Relaxed structures from a DFT study of interstitial H near the interface of SiO2 on Si(111)

They can include metastable forms and reference structures, such as a clean host or a free molecule. Learned potentials proposed many of the starting structures, and made any amorphous part.

A periodic cell (H7O85Si182, charge +1), relaxed in r2SCAN:
274
Lattice="11.5491 0 0 0 13.3358 0 -0.2515 0.7446 30.4363" pbc="T T T"
Si 7.617 0.214 0.642
Si 9.53 3.628 0.551
Si 11.428 0.278 0.69
Si 1.935 3.462 0.743
Si 0.03 6.907 0.728
Si 1.849 10.277 0.709
Si 5.602 10.325 0.687
Si 9.575 10.254 0.666
Si 3.772 0.396 0.766
Si 5.665 3.607 0.806
Si 3.748 6.946 0.765
Si 7.611 6.864 0.859
Si 7.637 2.471 1.39
Si 11.443 2.507 1.431
Si 7.583 9.172 1.363
Si 1.845 12.523 1.422
Si 1.888 5.725 1.492
Si 9.607 5.811 1.472
Si 11.487 9.143 1.48
Si 3.744 9.165 1.535
Si 5.67 12.527 1.475
Si 9.534 12.467 1.472
Si 5.655 5.82 1.582
Si 3.808 2.506 1.737
Si 7.641 2.476 3.783
Si 11.464 2.495 3.813
Si 9.584 5.804 3.832
Si 11.475 9.144 3.833
Si 7.614 9.16 3.761
Si 1.846 12.501 3.801
Si 5.689 12.501 3.838
Si 9.543 12.479 3.827
Si 1.869 5.776 3.855
Si 5.682 5.821 3.914
Si 3.771 9.158 3.875
Si 3.788 2.49 4.03
Si 1.82 1.365 4.649
Si 9.549 1.369 4.605
Si 7.64 4.7 4.597
Si 11.484 4.695 4.645
Si 1.845 8.018 4.612
Si 9.534 8.042 4.59
Si 5.708 8.059 4.632
Si 3.76 11.391 4.628
Si 7.614 11.367 4.599
Si 11.476 11.374 4.602
Si 5.738 1.367 4.663
Si 3.775 4.719 4.725
Si 1.834 1.36 7.009
Si 5.729 1.362 7.009
Si 9.553 1.368 6.969
Si 7.643 4.706 6.958
Si 11.486 4.702 6.994
Si 1.855 8.027 6.967
Si 9.547 8.039 6.964
Si 5.714 8.052 6.988
Si 3.772 11.381 6.99
Si 7.63 11.363 6.964
Si 11.476 11.372 6.962
Si 3.782 4.712 7.052
Si 1.841 10.25 7.748
Si 7.642 0.241 7.771
Si 11.457 0.245 7.783
Si 3.78 0.265 7.783
Si 1.849 3.587 7.787
Si 5.728 3.593 7.763
Si 9.554 3.592 7.753
Si 3.783 6.942 7.777
Si 7.628 6.926 7.769
Si 11.477 6.931 7.758
Si 5.703 10.272 7.77
Si 9.555 10.259 7.76
Si 1.858 3.59 10.134
Si 5.74 3.592 10.108
Si 9.56 3.597 10.103
Si -0.054 6.931 10.119
Si 3.789 6.93 10.123
Si 7.633 6.929 10.136
Si 1.839 10.241 10.105
Si 5.711 10.267 10.129
Si 9.563 10.262 10.13
Si 7.639 13.575 10.123
Si 11.459 13.578 10.143
Si 3.785 0.263 10.151
Si -0.081 2.478 10.888
Si 3.807 2.511 10.889
Si 7.655 2.461 10.889
Si 1.87 5.813 10.914
Si 5.7 5.803 10.911
Si 9.571 5.823 10.887
Si -0.08 9.138 10.945
Si 3.774 9.153 10.882
Si 7.64 9.159 10.917
Si 1.845 12.456 10.885
Si 5.713 12.48 10.934
Si 9.534 12.472 10.96
Si -0.069 2.479 13.232
Si 3.826 2.536 13.236
Si 7.675 2.455 13.237
Si 9.593 5.826 13.235
Si 3.774 9.149 13.224
Si 1.841 12.439 13.231
Si 1.889 5.811 13.276
Si 5.698 5.792 13.271
Si -0.087 9.128 13.325
Si 7.65 9.162 13.28
Si 5.715 12.48 13.302
Si 9.514 12.479 13.336
Si 1.897 1.364 13.847
Si 7.672 4.69 13.934
Si 5.726 1.398 14.018
Si -0.043 4.696 14.026
Si 5.706 8.038 13.954
Si 3.776 11.353 14.031
Si 9.586 1.379 14.116
Si 1.877 8.029 14.056
Si 9.522 8.007 14.131
Si -0.109 11.367 14.071
Si 3.78 4.721 14.184
Si 7.598 11.348 14.189
Si 1.944 1.341 16.131
Si 7.703 4.656 16.247
Si 5.706 8.035 16.273
Si 5.727 1.407 16.36
Si -0.006 4.706 16.375
Si 1.897 8.031 16.412
Si 3.749 11.338 16.381
Si 11.388 11.359 16.43
Si 9.625 1.398 16.51
Si 9.489 7.943 16.528
Si 3.788 4.725 16.633
Si 7.558 11.325 16.613
Si 3.814 13.579 17.037
Si 1.776 10.268 17.104
Si 0.089 13.615 17.079
Si 1.83 3.448 17.156
Si 5.815 3.632 17.16
Si 9.624 3.67 17.226
Si 7.465 6.786 17.164
Si -0.027 6.923 17.169
Si 7.623 13.64 17.157
Si 3.865 7.039 17.311
Si 5.566 10.149 17.283
Si 9.503 10.161 17.307
H 3.77 13.617 18.517
O 1.551 2.997 18.742
O 6.944 6.458 18.729
O 1.649 10.303 18.74
O 0.576 13.782 18.664
O 7.436 0.538 18.786
O 6.161 3.86 18.775
O 9.725 3.901 18.871
O 4.152 7.421 18.923
O 5.253 9.842 18.904
O 9.565 9.95 18.961
Si 0.163 6.819 19.496
Si 1.232 1.632 19.553
Si 6.586 5.158 19.652
H 1.188 5.825 19.895
Si 4.54 8.715 19.855
O 10.237 6.287 20.031
O 0.601 8.273 20.132
O 7.971 11.674 20.09
Si 8.047 13.281 20.136
Si 9.531 4.825 20.194
Si 1.617 9.547 20.156
O 2.578 1.108 20.289
O 9.569 13.768 20.325
Si 8.909 10.387 20.368
O 7.94 4.887 20.499
O 3.144 9.171 20.533
O 0.162 1.905 20.735
O 5.326 5.365 20.676
O 5.53 8.481 21.149
O 7.989 9.248 21.053
O 1.126 10.623 21.25
Si 10.667 0.874 21.414
O 10.05 10.737 21.437
O 7.218 13.826 21.384
O 10.203 4.16 21.493
O 4.783 1.483 21.621
Si 3.173 1.489 21.728
O -0.116 12.896 21.941
Si 6.703 9.193 22.029
Si -0.111 11.283 22.023
O 2.661 2.97 22.168
Si 5.179 5.526 22.268
Si 6.074 0.911 22.386
O 10.019 1.759 22.62
O 1.353 6.788 22.617
O 6.303 10.666 22.575
O 6.627 6.082 22.713
Si 10.422 3.32 22.829
O 3.93 6.437 22.763
H 0.665 7.374 22.939
O 2.675 13.782 22.874
O 5.113 4.119 23.095
O 5.625 13.041 23.33
O 6.705 2.059 23.359
O 0.365 3.449 23.371
O 7.08 8.442 23.448
Si 1.949 3.39 23.567
Si 2.54 6.34 23.62
O -0.008 10.839 23.562
Si 6.054 11.593 23.872
O 9.516 3.964 24.009
Si 6.996 6.942 24.007
Si 5.95 3.231 24.111
O 2.449 4.806 24.097
Si 2.267 0.701 24.429
O 8.393 6.347 24.626
O 2.34 2.294 24.692
O 0.744 13.597 24.675
O 4.827 11.075 24.777
O 7.353 11.745 24.841
O 2.306 10.873 24.931
H 9.859 13.047 24.85
O 7.158 4.071 24.987
Si 8.702 4.815 25.049
O 2.403 7.155 25.021
Si 0.724 10.576 24.963
O 5.781 6.665 25.078
O 5.019 2.776 25.342
O 0.589 9.01 25.289
O 3.301 13.246 25.388
Si 3.549 11.654 25.58
Si 11.099 13.039 25.622
H 6.652 4.338 25.91
Si 1.475 7.932 26.096
O 0.027 11.54 26.058
Si 7.548 11.982 26.435
O 9.149 4.695 26.579
Si 5.695 6.308 26.656
O 7.506 13.559 26.808
Si 4.993 3.164 26.918
O 5.793 4.651 26.875
O 8.954 11.319 26.889
O 10.91 13.956 26.93
O 0.346 7.119 26.952
O 7.057 6.919 27.196
O 2.478 8.582 27.191
O 6.373 11.261 27.245
O 3.768 11.402 27.165
O 4.337 6.735 27.352
O 3.563 3.344 27.57
O 5.847 2.087 27.725
O 8.37 2.511 27.685
O 10.893 3.123 27.785
O 10.63 9.365 27.776
Si 7.284 1.36 27.933
O 1.532 1.762 27.907
Si 9.405 3.723 27.879
Si -0.066 1.631 28.034
Si 3.753 8.083 28.048
O 4.928 9.183 27.964
Si 5.035 10.8 27.983
O 9.479 7.039 28.101
Si 10.918 7.783 28.076
Si 9.306 10.265 28.065
O 8.06 9.219 28.156
Si 7.983 7.616 28.302
Si 2.631 2.636 28.703
O 9.192 4.434 29.312
O 7.365 0.774 29.423
O 9.438 11.073 29.449
O 11.049 1.062 29.476
O 0.033 7.616 29.527
O 5.075 11.295 29.504
O 3.497 1.594 29.594
O 1.94 3.823 29.568
O 3.372 7.731 29.553
O 7.271 7.254 29.681
H 1.626 10.968 29.652
H 5.257 4.374 29.755

A periodic cell (H7O85Si182, net moment 1 μB), relaxed in r2SCAN:
274
Lattice="11.5491 0 0 0 13.3358 0 -0.2515 0.7446 30.4363" pbc="T T T"
Si 7.599 0.21 0.647
Si 9.513 3.627 0.551
Si 11.398 0.261 0.714
Si 1.918 3.435 0.742
Si 0.021 6.901 0.734
Si 3.737 6.933 0.744
Si 9.547 10.236 0.674
Si 1.826 10.274 0.715
Si 5.589 10.341 0.708
Si 3.757 0.376 0.797
Si 5.64 3.594 0.808
Si 7.598 6.86 0.841
Si 7.619 2.467 1.39
Si 11.42 2.497 1.435
Si 7.558 9.162 1.372
Si 1.822 12.514 1.442
Si 1.879 5.708 1.482
Si 9.592 5.809 1.47
Si 11.467 9.135 1.486
Si 3.728 9.156 1.519
Si 9.506 12.449 1.487
Si 5.661 12.529 1.513
Si 5.643 5.812 1.57
Si 3.79 2.494 1.751
Si 7.626 2.472 3.785
Si 11.446 2.489 3.818
Si 1.857 5.769 3.848
Si 9.569 5.801 3.832
Si 11.458 9.139 3.839
Si 7.595 9.154 3.77
Si 1.827 12.494 3.817
Si 9.523 12.47 3.841
Si 5.67 5.817 3.906
Si 3.755 9.152 3.866
Si 5.676 12.5 3.867
Si 3.771 2.486 4.042
Si 9.533 1.363 4.609
Si 7.627 4.696 4.595
Si 11.472 4.692 4.642
Si 1.832 8.011 4.608
Si 9.519 8.037 4.593
Si 5.69 8.052 4.632
Si 3.744 11.381 4.633
Si 7.599 11.358 4.615
Si 11.458 11.367 4.612
Si 1.803 1.36 4.655
Si 5.725 1.368 4.673
Si 3.764 4.717 4.724
Si 1.819 1.355 7.014
Si 5.716 1.36 7.018
Si 9.54 1.364 6.974
Si 7.631 4.702 6.959
Si 11.475 4.698 6.993
Si 1.843 8.022 6.965
Si 5.7 8.047 6.989
Si 9.535 8.034 6.967
Si 3.758 11.373 6.995
Si 7.617 11.356 6.976
Si 11.462 11.365 6.971
Si 3.772 4.71 7.052
Si 7.631 0.236 7.774
Si 11.445 0.239 7.785
Si 3.767 0.259 7.781
Si 1.839 3.584 7.784
Si 5.718 3.591 7.763
Si 9.545 3.588 7.752
Si 3.772 6.938 7.777
Si 7.617 6.921 7.766
Si 11.467 6.927 7.757
Si 1.829 10.242 7.751
Si 5.69 10.265 7.774
Si 9.544 10.252 7.766
Si 3.776 0.257 10.148
Si 1.853 3.586 10.131
Si 5.736 3.588 10.108
Si 9.556 3.594 10.104
Si -0.059 6.928 10.119
Si 3.783 6.924 10.124
Si 7.628 6.923 10.134
Si 1.833 10.233 10.108
Si 5.705 10.26 10.132
Si 9.558 10.255 10.133
Si 7.632 13.569 10.126
Si 11.452 13.571 10.144
Si -0.083 2.471 10.884
Si 3.803 2.505 10.881
Si 7.653 2.456 10.885
Si 1.865 5.807 10.908
Si 5.698 5.798 10.905
Si 9.568 5.82 10.885
Si -0.085 9.131 10.948
Si 3.77 9.146 10.883
Si 7.636 9.151 10.913
Si 1.84 12.449 10.882
Si 5.706 12.474 10.928
Si 9.53 12.465 10.958
Si 7.677 2.45 13.235
Si -0.068 2.474 13.227
Si 3.825 2.531 13.227
Si 9.592 5.825 13.236
Si 3.772 9.143 13.225
Si 1.838 12.431 13.23
Si 1.886 5.806 13.271
Si 5.701 5.787 13.265
Si -0.091 9.122 13.33
Si 7.649 9.154 13.276
Si 5.708 12.475 13.293
Si 9.513 12.473 13.334
Si 1.899 1.357 13.839
Si 7.675 4.684 13.931
Si 5.708 8.031 13.947
Si 5.726 1.392 14.004
Si -0.044 4.689 14.017
Si 3.774 11.345 14.029
Si 9.591 1.372 14.111
Si 1.876 8.023 14.054
Si 9.52 8.004 14.141
Si -0.109 11.362 14.072
Si 3.783 4.717 14.166
Si 7.594 11.342 14.169
Si 1.953 1.34 16.125
Si 7.709 4.651 16.248
Si 5.732 1.401 16.344
Si 5.71 8.029 16.265
Si -0.005 4.696 16.367
Si 1.9 8.025 16.411
Si 3.747 11.331 16.381
Si 11.392 11.36 16.435
Si 9.634 1.389 16.507
Si 9.486 7.948 16.547
Si 3.798 4.725 16.609
Si 7.551 11.319 16.587
Si 3.821 13.575 17.035
Si 1.846 3.454 17.135
Si 5.816 3.623 17.145
Si 1.775 10.261 17.106
Si 0.104 13.617 17.084
Si 7.627 13.629 17.134
Si 9.629 3.658 17.223
Si 7.462 6.779 17.169
Si -0.027 6.912 17.162
Si 3.872 7.032 17.301
Si 5.567 10.14 17.277
Si 9.494 10.18 17.308
H 3.776 13.621 18.517
O 0.601 0.463 18.677
O 1.586 3.018 18.737
O 6.929 6.444 18.735
O 1.647 10.292 18.749
O 7.43 0.514 18.767
O 6.142 3.843 18.77
O 9.732 3.88 18.884
O 4.166 7.403 18.919
O 5.265 9.828 18.904
O 9.523 10.041 18.975
Si 1.263 1.659 19.543
Si 0.156 6.795 19.483
Si 6.555 5.142 19.646
Si 4.554 8.696 19.848
H 1.158 5.789 19.91
O 10.22 6.28 20.029
O 0.605 8.244 20.123
Si 1.627 9.514 20.149
Si 8.026 13.326 20.144
Si 9.502 4.829 20.175
O 7.925 11.723 20.227
O 2.587 1.152 20.331
O 9.573 13.767 20.294
Si 8.884 10.429 20.399
O 7.917 4.865 20.491
O 3.153 9.143 20.526
O 0.165 1.939 20.717
O 5.296 5.335 20.675
O 7.985 9.265 21.062
O 5.538 8.466 21.151
O 7.228 0.68 21.347
Si 10.709 0.838 21.344
O 1.135 10.564 21.27
O 10.151 4.185 21.522
O 10.052 10.745 21.456
O 4.758 1.578 21.703
Si 3.147 1.546 21.782
O -0.053 12.879 21.861
Si 6.705 9.172 22.043
Si -0.091 11.266 22.016
O 2.552 3.006 22.213
Si 5.154 5.51 22.27
Si 6.086 0.998 22.4
O 10.079 1.709 22.589
O 1.336 6.819 22.644
O 6.281 10.629 22.619
O 6.616 6.057 22.68
Si 10.467 3.264 22.757
O 3.918 6.45 22.755
O 2.659 13.834 22.922
H 0.692 7.46 22.953
O 5.048 4.12 23.113
O 5.693 13.059 23.269
O 6.712 2.126 23.41
O 7.121 8.396 23.435
O 0.283 3.581 23.478
Si 1.899 3.452 23.63
Si 2.543 6.388 23.635
O 0.005 10.887 23.57
H 8.574 2.954 23.847
Si 6.062 11.617 23.873
O 9.278 3.634 23.982
Si 7.013 6.891 23.984
O 2.418 4.861 24.136
Si 5.904 3.296 24.189
Si 2.221 0.745 24.471
O 8.452 6.27 24.538
O 2.241 2.34 24.74
O 0.697 13.62 24.679
O 4.815 11.171 24.784
O 7.356 11.76 24.847
O 7.098 4.101 24.938
H 9.83 13.043 24.857
O 2.433 7.223 25.02
Si 0.73 10.608 24.974
O 2.307 10.924 24.955
Si 8.533 4.768 25.114
O 5.823 6.629 25.064
O 0.6 9.041 25.284
O 4.948 2.769 25.359
O 3.259 13.307 25.431
Si 3.541 11.718 25.61
Si 11.065 13.047 25.639
Si 1.499 7.98 26.107
O 0.016 11.557 26.07
Si 7.549 11.998 26.445
O 9.229 4.63 26.531
Si 5.708 6.239 26.649
O 7.517 13.575 26.805
Si 4.986 3.194 26.936
O 8.953 11.325 26.89
O 10.86 13.965 26.938
O 5.649 4.669 27.008
O 0.378 7.148 26.953
O 7.103 6.833 27.168
O 2.488 8.65 27.198
O 3.771 11.461 27.188
O 4.377 6.853 27.27
O 6.369 11.287 27.254
O 3.521 3.24 27.562
O 5.846 2.088 27.721
O 8.385 2.5 27.693
O 10.908 3.107 27.83
O 10.63 9.371 27.774
Si 7.271 1.37 27.941
Si 9.418 3.705 27.893
O 1.506 1.672 27.957
Si 3.771 8.126 28.043
O 4.919 9.254 28.042
Si 5.033 10.862 28.02
Si -0.092 1.597 28.074
O 9.503 7.027 28.08
Si 10.931 7.791 28.076
O 8.054 9.186 28.073
Si 9.288 10.248 28.054
Si 7.992 7.583 28.265
Si 2.622 2.567 28.718
O 9.183 4.447 29.303
O 7.354 0.771 29.427
O 10.989 1.02 29.497
O 0.032 7.626 29.53
O 3.37 7.702 29.528
O 9.385 11.034 29.451
O 5.088 11.389 29.528
O 3.493 1.542 29.62
O 1.923 3.761 29.576
O 7.282 7.267 29.657
H 1.591 10.979 29.656
H 5.224 4.352 29.76

A periodic cell (H7O85Si182, net moment 1 μB), relaxed in r2SCAN:
274
Lattice="11.5491 0 0 0 13.3358 0 -0.2515 0.7446 30.4363" pbc="T T T"
Si 7.637 0.266 0.647
Si 9.478 3.629 0.556
Si 11.406 0.249 0.718
Si 1.896 3.462 0.728
Si 0.015 6.922 0.736
Si 9.535 10.245 0.679
Si 1.819 10.284 0.723
Si 5.576 10.341 0.704
Si 3.737 0.398 0.77
Si 5.63 3.611 0.816
Si 3.737 6.954 0.756
Si 7.584 6.881 0.852
Si 7.601 2.494 1.437
Si 11.404 2.5 1.41
Si 7.548 9.178 1.387
Si 5.668 12.556 1.444
Si 1.872 5.728 1.482
Si 9.583 5.821 1.454
Si 3.719 9.171 1.539
Si 11.457 9.151 1.494
Si 1.828 12.519 1.458
Si 9.508 12.458 1.495
Si 5.636 5.826 1.584
Si 3.769 2.51 1.733
Si 7.617 2.487 3.816
Si 11.437 2.495 3.802
Si 1.851 5.78 3.848
Si 9.563 5.809 3.822
Si 11.452 9.149 3.846
Si 7.589 9.165 3.779
Si 1.828 12.501 3.826
Si 5.679 12.516 3.822
Si 9.521 12.478 3.848
Si 5.663 5.826 3.918
Si 3.749 9.163 3.88
Si 3.76 2.494 4.028
Si 9.531 1.371 4.611
Si 7.624 4.712 4.606
Si 11.466 4.697 4.632
Si 1.826 8.019 4.612
Si 9.514 8.043 4.594
Si 5.685 8.061 4.638
Si 3.755 11.397 4.625
Si 7.591 11.372 4.608
Si 11.457 11.376 4.616
Si 1.796 1.37 4.65
Si 5.712 1.372 4.666
Si 3.757 4.722 4.723
Si 1.816 1.363 7.011
Si 5.709 1.363 7.014
Si 9.54 1.37 6.975
Si 7.63 4.712 6.967
Si 11.472 4.702 6.987
Si 1.84 8.027 6.967
Si 9.532 8.038 6.968
Si 5.698 8.054 6.994
Si 3.764 11.384 6.99
Si 7.612 11.365 6.971
Si 11.461 11.371 6.974
Si 3.768 4.713 7.051
Si 1.833 10.25 7.746
Si 7.628 0.242 7.769
Si 11.445 0.245 7.786
Si 3.763 0.266 7.784
Si 1.836 3.588 7.783
Si 5.715 3.595 7.76
Si 9.544 3.593 7.752
Si 3.77 6.941 7.775
Si 7.614 6.929 7.773
Si 11.465 6.93 7.755
Si 5.691 10.272 7.774
Si 9.54 10.258 7.761
Si 1.852 3.587 10.132
Si 5.734 3.589 10.107
Si 9.557 3.594 10.102
Si -0.058 6.927 10.117
Si 3.784 6.926 10.121
Si 7.627 6.927 10.14
Si 1.837 10.236 10.104
Si 5.707 10.264 10.132
Si 9.557 10.257 10.13
Si 7.632 13.572 10.122
Si 11.453 13.574 10.145
Si 3.777 0.26 10.152
Si -0.084 2.473 10.887
Si 3.803 2.508 10.886
Si 7.652 2.458 10.884
Si 1.867 5.809 10.908
Si 5.696 5.8 10.908
Si 9.568 5.82 10.883
Si -0.083 9.133 10.941
Si 3.773 9.147 10.881
Si 7.635 9.156 10.919
Si 1.84 12.451 10.883
Si 5.708 12.478 10.93
Si 9.529 12.467 10.957
Si 7.676 2.449 13.234
Si -0.068 2.473 13.231
Si 3.827 2.53 13.235
Si 9.593 5.82 13.231
Si 3.777 9.141 13.223
Si 1.839 12.43 13.231
Si 1.892 5.805 13.271
Si 5.698 5.786 13.269
Si -0.087 9.12 13.323
Si 7.649 9.156 13.283
Si 5.715 12.475 13.298
Si 9.512 12.472 13.333
Si 1.899 1.356 13.845
Si 7.673 4.684 13.929
Si 5.728 1.391 14.014
Si -0.04 4.692 14.016
Si 5.709 8.029 13.96
Si 3.778 11.345 14.024
Si 9.588 1.371 14.112
Si 1.881 8.022 14.051
Si 9.522 7.999 14.129
Si -0.111 11.358 14.07
Si 3.783 4.715 14.183
Si 7.598 11.342 14.187
Si 1.949 1.333 16.131
Si 7.705 4.647 16.244
Si 5.713 8.024 16.282
Si 5.733 1.396 16.357
Si 0.002 4.702 16.363
Si 1.908 8.024 16.407
Si 3.755 11.329 16.372
Si 11.387 11.349 16.433
Si 9.63 1.389 16.507
Si 9.49 7.931 16.528
Si 3.794 4.718 16.635
Si 7.56 11.318 16.613
Si 3.82 13.568 17.035
Si 1.833 3.443 17.15
Si 1.782 10.261 17.092
Si 0.094 13.607 17.079
Si 5.82 3.618 17.159
Si 9.632 3.665 17.209
Si 7.467 6.769 17.178
Si -0.019 6.92 17.161
Si 7.627 13.632 17.164
Si 3.872 7.032 17.321
Si 5.569 10.141 17.284
Si 9.5 10.147 17.311
H 3.779 13.6 18.516
O 1.541 2.999 18.74
O 6.947 6.43 18.747
O 1.664 10.299 18.732
O 0.577 13.777 18.671
O 7.44 0.528 18.798
O 6.168 3.833 18.78
O 9.74 3.905 18.856
O 4.159 7.414 18.94
O 5.255 9.839 18.91
O 9.546 9.923 18.97
Si 1.231 1.633 19.549
Si 0.158 6.832 19.487
Si 6.597 5.123 19.663
H 1.169 5.834 19.912
Si 4.541 8.715 19.862
O 10.221 6.307 20.009
O 0.598 8.284 20.136
Si 1.62 9.555 20.149
O 7.976 11.665 20.104
Si 8.048 13.271 20.147
Si 9.547 4.83 20.173
O 2.585 1.129 20.288
O 9.565 13.774 20.347
Si 8.906 10.372 20.378
O 7.959 4.854 20.506
O 3.142 9.171 20.541
O 0.172 1.899 20.744
O 5.346 5.3 20.711
O 7.993 9.244 21.096
O 5.526 8.494 21.166
O 1.131 10.648 21.231
Si 10.665 0.887 21.43
O 10.057 10.733 21.434
O 7.223 13.801 21.407
O 10.262 4.181 21.458
O 4.799 1.475 21.61
Si 3.19 1.5 21.723
Si -0.109 11.289 22.018
O -0.134 12.904 21.972
Si 6.695 9.196 22.058
O 2.743 2.999 22.179
Si 5.223 5.521 22.297
Si 6.072 0.897 22.396
O 10.027 1.804 22.625
O 1.386 6.776 22.627
O 6.311 10.678 22.592
O 6.664 6.131 22.686
Si 10.481 3.358 22.801
O 3.961 6.421 22.778
H 0.713 7.387 22.933
O 2.66 13.803 22.865
O 5.224 4.163 23.213
O 0.43 3.432 23.33
O 5.59 13.035 23.334
O 6.704 2.03 23.383
O 7.037 8.461 23.5
Si 2.004 3.396 23.57
Si 2.571 6.34 23.64
O 0.006 10.824 23.55
Si 6.047 11.6 23.889
O 9.637 4.085 23.98
Si 6.975 6.945 24.026
O 2.482 4.809 24.125
Si 6.005 3.198 24.196
Si 2.273 0.709 24.43
O 8.382 6.355 24.625
O 2.379 2.298 24.696
O 0.749 13.622 24.704
O 4.831 11.062 24.797
H 9.872 13.027 24.804
O 2.31 10.87 24.925
O 7.34 11.79 24.859
O 2.412 7.159 25.034
Si 0.73 10.565 24.954
O 7.356 3.878 25.089
Si 8.797 4.868 25.053
O 5.789 6.569 25.081
O 0.596 9.002 25.282
O 5.085 2.721 25.408
O 3.309 13.241 25.372
Si 3.548 11.651 25.585
Si 11.09 13.025 25.61
H 7.471 3.373 25.954
O 0.026 11.53 26.041
Si 1.484 7.937 26.11
Si 7.537 12.031 26.453
O 9.299 4.764 26.566
Si 5.705 6.211 26.674
O 7.503 13.615 26.817
O 8.942 11.364 26.9
O 10.839 13.911 26.929
Si 4.96 3.177 26.974
O 5.696 4.625 27.006
O 0.344 7.138 26.966
O 7.08 6.843 27.188
O 2.486 8.601 27.193
O 3.752 11.42 27.172
O 4.363 6.782 27.314
O 6.356 11.334 27.272
O 8.156 2.702 27.411
O 3.478 3.276 27.533
O 5.745 2.044 27.811
O 10.61 9.383 27.764
Si 7.236 1.434 27.915
O 1.446 1.743 27.902
O 10.751 3.014 27.872
Si 9.337 3.754 27.861
Si 3.778 8.102 28.035
O 4.94 9.218 27.957
O 8.032 9.21 28.042
Si 9.272 10.266 28.048
Si 5.023 10.831 27.997
Si -0.138 1.548 28.069
O 9.479 7.053 28.142
Si 10.913 7.807 28.089
Si 7.964 7.613 28.277
Si 2.561 2.609 28.691
O 9.056 4.394 29.305
O 7.542 0.97 29.41
O 11.03 0.935 29.499
O 0.039 7.661 29.534
O 3.394 7.746 29.54
O 9.364 11.034 29.456
O 5.051 11.319 29.517
O 3.41 1.567 29.592
O 1.886 3.813 29.55
O 7.235 7.321 29.663
H 1.589 10.99 29.665
H 5.242 4.367 29.764
